Relaxed structures: Al0.125Ga0.875As0.4375P0.5625/In0.1875Al0.125Ga0.6875As on GaAs(001)

Each layer is strained to the substrate's lattice, and an alloy is one quasirandom cell.

A superlattice of the two layers (Al6As35Ga37In5P13), relaxed in r2SCAN:
96
Lattice="7.9917 0 0 0 7.9917 0 0 0 33.6963" pbc="T T T"
Al 7.948 0.005 0.616
Ga 4.045 7.986 0.636
Ga 4 4.005 0.704
Ga 7.989 3.996 0.686
P 1.991 4.006 2.002
P 6.003 4.004 2.003
As 1.991 7.988 1.988
P 6.005 7.985 1.992
Ga 5.997 2.007 3.299
Ga 1.997 2.05 3.334
Ga 6.036 5.986 3.334
Al 1.959 5.949 3.361
As 4.005 2.02 4.721
As 7.985 2.016 4.721
As 4.002 5.973 4.714
P 7.988 5.971 4.699
Ga 0 7.934 6.031
Ga 7.985 4.05 6.111
Ga 3.998 7.989 6.084
Ga 4.005 4.001 6.16
P 1.984 4.013 7.455
P 6.01 4.013 7.455
As 1.982 7.977 7.454
As 6.012 7.978 7.455
Ga 1.944 2.045 8.793
Ga 6.048 2.052 8.785
Ga 1.995 5.95 8.84
Ga 5.999 5.943 8.833
As 4.003 2.009 10.141
P 4.004 5.978 10.144
P 7.984 2.014 10.151
P 7.986 5.979 10.152
Al 7.952 7.99 11.448
Ga 3.998 4.044 11.508
Ga 7.989 3.998 11.471
Ga 4.041 7.939 11.489
P 1.986 4.013 12.79
P 6.005 4.009 12.789
As 1.986 7.974 12.84
P 6.009 7.974 12.835
Ga 5.991 2.026 14.104
Ga 2.002 2.071 14.138
Al 1.949 5.919 14.195
Ga 6.043 5.957 14.157
As 4.005 2.091 15.531
As 7.983 2.083 15.515
As 4.004 5.896 15.527
P 7.983 5.899 15.527
Ga 4.008 3.998 17.046
Ga 7.977 4.033 16.972
In 3.996 7.988 17.046
In 7.99 7.951 17.004
As 1.966 4.005 18.429
As 6.023 4.002 18.452
As 1.983 7.986 18.647
As 6.006 7.986 18.65
Ga 1.963 2.056 19.932
Ga 6.025 2.05 19.944
Ga 1.973 5.938 19.949
Ga 6.012 5.941 19.956
As 3.991 2.104 21.292
As 3.991 5.891 21.311
As 0.001 2.008 21.406
As 7.989 5.982 21.406
In 3.992 0.006 22.816
Ga 0 3.997 22.817
Ga 3.994 3.993 22.805
Al 0 7.989 22.835
As 2 3.986 24.216
As 5.99 3.994 24.215
As 6.082 0.001 24.352
As 1.902 7.99 24.355
Al 1.983 2.041 25.691
Ga 6.007 2.049 25.695
Ga 1.984 5.937 25.686
Ga 6.006 5.941 25.69
As 0.003 2.109 27.108
As 3.991 2.09 27.076
As 0 5.887 27.11
As 3.994 5.905 27.077
In 3.998 0.002 28.606
In 7.99 0.003 28.612
Ga 0.002 3.996 28.631
Ga 3.994 3.997 28.594
As 5.983 3.998 30.034
As 2.009 3.996 30.053
As 2.001 0.004 30.231
As 5.991 0.003 30.231
Ga 2.006 2.041 31.55
Ga 5.988 2.054 31.532
Ga 5.992 5.943 31.529
Ga 2.001 5.954 31.542
As 7.983 2.032 32.941
As 4.005 5.964 32.948
As 7.985 5.965 32.942
As 4.007 2.031 32.964
